Relaxed point defects in Fe7Mn6 (I4/mmm)

Each is one defect in a periodic cell, named by the atoms that it adds and removes. Nearby atoms may have rearranged, and its site needn't be the most stable one. Unless it was free, the lattice is the bulk crystal's, which may come from another functional.

One Mn vacancy (Fe112Mn95, net moment 5.2 μB), relaxed in r2SCAN:
207
Lattice="-5.8958 -5.8958 0 -5.8958 5.8958 0 0 0 -38.6559" pbc="T T T"
Fe -5.896 -2.948 -38.635
Fe -2.948 -2.948 -38.635
Fe -8.844 0 -38.635
Fe -5.896 0 -38.633
Fe -2.948 0 -38.635
Fe 0 0 -38.637
Fe -5.896 2.948 -38.635
Fe -2.948 2.948 -38.635
Fe -4.422 -4.422 -37.264
Fe -7.37 -1.474 -37.263
Fe -4.422 -1.474 -37.263
Fe -1.474 -1.474 -37.264
Fe -7.37 1.474 -37.263
Fe -4.422 1.474 -37.263
Fe -1.474 1.474 -37.264
Fe -4.422 4.422 -37.264
Fe -5.896 -2.948 -35.873
Fe -2.948 -2.948 -35.872
Fe -8.844 0 -35.873
Fe -5.896 0 -35.87
Fe -2.948 0 -35.873
Fe 0 0 -35.878
Fe -5.896 2.948 -35.873
Fe -2.948 2.948 -35.872
Fe -4.423 -4.423 -34.541
Fe -7.376 -1.48 -34.535
Fe -4.416 -1.48 -34.535
Fe -1.473 -1.473 -34.541
Fe -7.376 1.48 -34.535
Fe -4.416 1.48 -34.535
Fe -1.473 1.473 -34.541
Fe -4.423 4.423 -34.541
Mn -5.896 -2.964 -33.025
Mn -2.948 -2.948 -33.005
Mn -8.86 0 -33.025
Mn -5.896 0 -33.047
Mn -2.931 0 -33.025
Mn 0 0 -33.028
Mn -2.948 2.948 -33.005
Mn -5.896 2.964 -33.025
Mn -7.363 -1.467 -31.547
Mn -4.429 -1.467 -31.547
Mn -7.363 1.467 -31.547
Mn -4.429 1.467 -31.547
Mn -4.453 -4.453 -31.431
Mn -1.443 -1.443 -31.431
Mn -1.443 1.443 -31.431
Mn -4.453 4.453 -31.431
Mn -5.896 -2.856 -29.856
Mn -2.948 -2.948 -29.86
Mn -8.751 0 -29.856
Mn -3.04 0 -29.856
Mn -5.896 2.856 -29.856
Mn -2.948 2.948 -29.86
Mn -5.896 0 -29.849
Mn -4.462 -4.462 -28.276
Mn -1.434 -1.434 -28.276
Mn -1.434 1.434 -28.276
Mn -4.462 4.462 -28.276
Mn -7.374 -1.478 -28.123
Mn -4.417 -1.478 -28.123
Mn -7.374 1.478 -28.123
Mn -4.417 1.478 -28.123
Mn -5.896 -2.993 -26.49
Mn -2.948 -2.948 -26.504
Mn -8.889 0 -26.49
Mn -5.896 0 -26.473
Mn -2.903 0 -26.49
Mn 0 0 -26.488
Mn -2.948 2.948 -26.504
Mn -5.896 2.993 -26.49
Mn -7.373 -1.477 -24.968
Mn -4.419 -1.477 -24.968
Mn -7.373 1.477 -24.968
Mn -4.419 1.477 -24.968
Mn -4.419 -4.419 -24.942
Mn -1.477 -1.477 -24.942
Mn -1.477 1.477 -24.942
Mn -4.419 4.419 -24.942
Fe -5.896 0 -23.451
Fe -5.896 -2.943 -23.44
Fe -2.948 -2.948 -23.437
Fe -8.839 0 -23.44
Fe -2.953 0 -23.44
Fe 0 0 -23.437
Fe -5.896 2.943 -23.44
Fe -2.948 2.948 -23.437
Fe -4.422 -4.422 -22.103
Fe -7.369 -1.473 -22.107
Fe -4.423 -1.473 -22.107
Fe -1.474 -1.474 -22.103
Fe -7.369 1.473 -22.107
Fe -4.423 1.473 -22.107
Fe -1.474 1.474 -22.103
Fe -4.422 4.422 -22.103
Fe -5.896 -2.946 -20.715
Fe -2.948 -2.948 -20.715
Fe -8.842 0 -20.715
Fe -5.896 0 -20.715
Fe -2.949 0 -20.715
Fe 0 0 -20.715
Fe -5.896 2.946 -20.715
Fe -2.948 2.948 -20.715
Fe -4.422 -4.422 -19.343
Fe -7.369 -1.474 -19.343
Fe -4.422 -1.474 -19.343
Fe -1.474 -1.474 -19.343
Fe -7.369 1.474 -19.343
Fe -4.422 1.474 -19.343
Fe -1.474 1.474 -19.343
Fe -4.422 4.422 -19.343
Fe -5.896 -2.948 -17.973
Fe -2.948 -2.948 -17.973
Fe -8.844 0 -17.973
Fe -5.896 0 -17.972
Fe -2.948 0 -17.973
Fe 0 0 -17.973
Fe -5.896 2.948 -17.973
Fe -2.948 2.948 -17.973
Fe -4.422 -4.422 -16.581
Fe -7.37 -1.474 -16.581
Fe -4.422 -1.474 -16.581
Fe -1.474 -1.474 -16.581
Fe -7.37 1.474 -16.581
Fe -4.422 1.474 -16.581
Fe -1.474 1.474 -16.581
Fe -4.422 4.422 -16.581
Fe -5.896 -2.948 -15.247
Fe -2.948 -2.948 -15.247
Fe -8.844 0 -15.247
Fe -5.896 0 -15.246
Fe -2.948 0 -15.247
Fe 0 0 -15.247
Fe -5.896 2.948 -15.247
Fe -2.948 2.948 -15.247
Mn -4.422 -4.422 -13.734
Mn -7.37 -1.474 -13.734
Mn -4.422 -1.474 -13.734
Mn -1.474 -1.474 -13.734
Mn -7.37 1.474 -13.734
Mn -4.422 1.474 -13.734
Mn -1.474 1.474 -13.734
Mn -4.422 4.422 -13.734
Mn -5.896 -2.948 -12.214
Mn -2.948 -2.948 -12.214
Mn -8.844 0 -12.214
Mn -5.896 0 -12.215
Mn -2.948 0 -12.214
Mn 0 0 -12.215
Mn -5.896 2.948 -12.214
Mn -2.948 2.948 -12.214
Mn -4.422 -4.422 -10.527
Mn -7.37 -1.474 -10.527
Mn -4.422 -1.474 -10.527
Mn -1.474 -1.474 -10.527
Mn -7.37 1.474 -10.527
Mn -4.422 1.474 -10.527
Mn -1.474 1.474 -10.527
Mn -4.422 4.422 -10.527
Mn -5.896 -2.948 -8.795
Mn -2.948 -2.948 -8.795
Mn -8.844 0 -8.795
Mn -5.896 0 -8.794
Mn -2.948 0 -8.795
Mn 0 0 -8.794
Mn -5.896 2.948 -8.795
Mn -2.948 2.948 -8.795
Mn -4.422 -4.422 -7.107
Mn -7.37 -1.474 -7.107
Mn -4.422 -1.474 -7.107
Mn -1.474 -1.474 -7.107
Mn -7.37 1.474 -7.107
Mn -4.422 1.474 -7.107
Mn -1.474 1.474 -7.107
Mn -4.422 4.422 -7.107
Mn -5.896 -2.948 -5.587
Mn -2.948 -2.948 -5.587
Mn -8.844 0 -5.587
Mn -5.896 0 -5.588
Mn -2.948 0 -5.587
Mn 0 0 -5.588
Mn -5.896 2.948 -5.587
Mn -2.948 2.948 -5.587
Fe -4.422 -4.422 -4.075
Fe -7.37 -1.474 -4.075
Fe -4.422 -1.474 -4.075
Fe -1.474 -1.474 -4.075
Fe -7.37 1.474 -4.075
Fe -4.422 1.474 -4.075
Fe -1.474 1.474 -4.075
Fe -4.422 4.422 -4.075
Fe -5.896 -2.948 -2.741
Fe -2.948 -2.948 -2.741
Fe -8.843 0 -2.741
Fe -5.896 0 -2.741
Fe -2.948 0 -2.741
Fe 0 0 -2.741
Fe -5.896 2.948 -2.741
Fe -2.948 2.948 -2.741
Fe -4.422 -4.422 -1.35
Fe -7.37 -1.474 -1.349
Fe -4.422 -1.474 -1.349
Fe -1.474 -1.474 -1.35
Fe -7.37 1.474 -1.349
Fe -4.422 1.474 -1.349
Fe -1.474 1.474 -1.35
Fe -4.422 4.422 -1.35

One Fe vacancy (Fe111Mn96, net moment 2.1 μB), relaxed in r2SCAN:
207
Lattice="-5.8958 -5.8958 0 -5.8958 5.8958 0 0 0 -38.6559" pbc="T T T"
Fe -4.422 -4.422 -37.282
Fe -7.37 -1.474 -37.282
Fe -4.422 -1.474 -37.282
Fe -1.474 -1.474 -37.282
Fe -7.37 1.474 -37.282
Fe -4.422 1.474 -37.282
Fe -1.474 1.474 -37.282
Fe -4.422 4.422 -37.282
Fe -5.896 -2.947 -35.891
Fe -2.948 -2.948 -35.89
Fe -8.843 0 -35.891
Fe -5.896 0 -35.891
Fe -2.948 0 -35.891
Fe 0 0 -35.894
Fe -5.896 2.947 -35.891
Fe -2.948 2.948 -35.89
Fe -4.419 -4.419 -34.559
Fe -7.371 -1.475 -34.555
Fe -4.42 -1.475 -34.555
Fe -1.477 -1.477 -34.559
Fe -7.371 1.475 -34.555
Fe -4.42 1.475 -34.555
Fe -1.477 1.477 -34.559
Fe -4.419 4.419 -34.559
Mn -5.896 0 -33.051
Mn 0 0 -33.067
Mn -5.896 -2.95 -33.044
Mn -2.948 -2.948 -33.034
Mn -8.846 0 -33.044
Mn -2.946 0 -33.044
Mn -2.948 2.948 -33.034
Mn -5.896 2.95 -33.044
Mn -4.438 -4.438 -31.517
Mn -7.366 -1.47 -31.531
Mn -4.426 -1.47 -31.531
Mn -1.458 -1.458 -31.517
Mn -7.366 1.47 -31.531
Mn -4.426 1.47 -31.531
Mn -1.458 1.458 -31.517
Mn -4.438 4.438 -31.517
Mn -2.948 -2.948 -29.878
Mn -2.948 2.948 -29.878
Mn -5.896 -2.939 -29.841
Mn -8.835 0 -29.841
Mn -5.896 0 -29.826
Mn -2.957 0 -29.841
Mn -5.896 2.939 -29.841
Mn 0 0 -29.747
Mn -4.386 -4.386 -28.121
Mn -7.374 -1.478 -28.106
Mn -4.418 -1.478 -28.106
Mn -1.509 -1.509 -28.121
Mn -7.374 1.478 -28.106
Mn -4.418 1.478 -28.106
Mn -1.509 1.509 -28.121
Mn -4.386 4.386 -28.121
Mn 0 0 -26.589
Mn -5.896 -2.97 -26.422
Mn -2.948 -2.948 -26.374
Mn -8.866 0 -26.422
Mn -5.896 0 -26.448
Mn -2.926 0 -26.422
Mn -2.948 2.948 -26.374
Mn -5.896 2.97 -26.422
Mn -7.373 -1.477 -24.947
Mn -4.419 -1.477 -24.947
Mn -7.373 1.477 -24.947
Mn -4.419 1.477 -24.947
Mn -4.488 -4.488 -24.832
Mn -1.407 -1.407 -24.832
Mn -1.407 1.407 -24.832
Mn -4.488 4.488 -24.832
Fe -5.896 -2.853 -23.415
Fe -2.948 -2.948 -23.396
Fe -8.748 0 -23.415
Fe -5.896 0 -23.435
Fe -3.043 0 -23.415
Fe -5.896 2.853 -23.415
Fe -2.948 2.948 -23.396
Fe -4.485 -4.485 -22.172
Fe -1.411 -1.411 -22.172
Fe -1.411 1.411 -22.172
Fe -4.485 4.485 -22.172
Fe -7.367 -1.471 -22.072
Fe -4.425 -1.471 -22.072
Fe -7.367 1.471 -22.072
Fe -4.425 1.471 -22.072
Fe -5.896 -2.962 -20.722
Fe -2.948 -2.948 -20.719
Fe -8.858 0 -20.722
Fe -5.896 0 -20.699
Fe -2.933 0 -20.722
Fe 0 0 -20.688
Fe -2.948 2.948 -20.719
Fe -5.896 2.962 -20.722
Fe -4.421 -4.421 -19.349
Fe -7.371 -1.476 -19.342
Fe -4.42 -1.476 -19.342
Fe -1.474 -1.474 -19.349
Fe -7.371 1.476 -19.342
Fe -4.42 1.476 -19.342
Fe -1.474 1.474 -19.349
Fe -4.421 4.421 -19.349
Fe -5.896 -2.953 -17.974
Fe -2.948 -2.948 -17.973
Fe -8.849 0 -17.974
Fe -5.896 0 -17.967
Fe -2.943 0 -17.974
Fe 0 0 -17.966
Fe -2.948 2.948 -17.973
Fe -5.896 2.953 -17.974
Fe -4.422 -4.422 -16.577
Fe -7.37 -1.474 -16.584
Fe -4.421 -1.474 -16.584
Fe -1.474 -1.474 -16.577
Fe -7.37 1.474 -16.584
Fe -4.421 1.474 -16.584
Fe -1.474 1.474 -16.577
Fe -4.422 4.422 -16.577
Fe -5.896 0 -15.252
Fe -5.896 -2.948 -15.246
Fe -2.948 -2.948 -15.249
Fe -8.844 0 -15.246
Fe -2.948 0 -15.246
Fe 0 0 -15.246
Fe -5.896 2.948 -15.246
Fe -2.948 2.948 -15.249
Mn -4.422 -4.422 -13.736
Mn -7.369 -1.474 -13.737
Mn -4.422 -1.474 -13.737
Mn -1.474 -1.474 -13.736
Mn -7.369 1.474 -13.737
Mn -4.422 1.474 -13.737
Mn -1.474 1.474 -13.736
Mn -4.422 4.422 -13.736
Mn -5.896 -2.948 -12.218
Mn -2.948 -2.948 -12.219
Mn -8.844 0 -12.218
Mn -5.896 0 -12.22
Mn -2.948 0 -12.218
Mn 0 0 -12.219
Mn -5.896 2.948 -12.218
Mn -2.948 2.948 -12.219
Mn -4.422 -4.422 -10.533
Mn -7.37 -1.474 -10.534
Mn -4.422 -1.474 -10.534
Mn -1.474 -1.474 -10.533
Mn -7.37 1.474 -10.534
Mn -4.422 1.474 -10.534
Mn -1.474 1.474 -10.533
Mn -4.422 4.422 -10.533
Mn -5.896 -2.948 -8.805
Mn -2.948 -2.948 -8.805
Mn -8.844 0 -8.805
Mn -5.896 0 -8.805
Mn -2.948 0 -8.805
Mn 0 0 -8.805
Mn -5.896 2.948 -8.805
Mn -2.948 2.948 -8.805
Mn -4.422 -4.422 -7.121
Mn -7.37 -1.474 -7.12
Mn -4.422 -1.474 -7.12
Mn -1.474 -1.474 -7.121
Mn -7.37 1.474 -7.12
Mn -4.422 1.474 -7.12
Mn -1.474 1.474 -7.121
Mn -4.422 4.422 -7.121
Mn -5.896 -2.948 -5.603
Mn -2.948 -2.948 -5.603
Mn -8.844 0 -5.603
Mn -5.896 0 -5.603
Mn -2.948 0 -5.603
Mn 0 0 -5.603
Mn -5.896 2.948 -5.603
Mn -2.948 2.948 -5.603
Fe -4.422 -4.422 -4.092
Fe -7.37 -1.474 -4.092
Fe -4.422 -1.474 -4.092
Fe -1.474 -1.474 -4.092
Fe -7.37 1.474 -4.092
Fe -4.422 1.474 -4.092
Fe -1.474 1.474 -4.092
Fe -4.422 4.422 -4.092
Fe -5.896 -2.948 -2.758
Fe -2.948 -2.948 -2.758
Fe -8.844 0 -2.758
Fe -5.896 0 -2.758
Fe -2.948 0 -2.758
Fe 0 0 -2.758
Fe -5.896 2.948 -2.758
Fe -2.948 2.948 -2.758
Fe -4.422 -4.422 -1.367
Fe -7.37 -1.474 -1.367
Fe -4.422 -1.474 -1.367
Fe -1.474 -1.474 -1.367
Fe -7.37 1.474 -1.367
Fe -4.422 1.474 -1.367
Fe -1.474 1.474 -1.367
Fe -4.422 4.422 -1.367
Fe -5.896 -2.948 0.003
Fe -2.948 -2.948 0.003
Fe -8.844 0 0.003
Fe -5.896 0 0.004
Fe -2.948 0 0.003
Fe 0 0 0.003
Fe -5.896 2.948 0.003
Fe -2.948 2.948 0.003
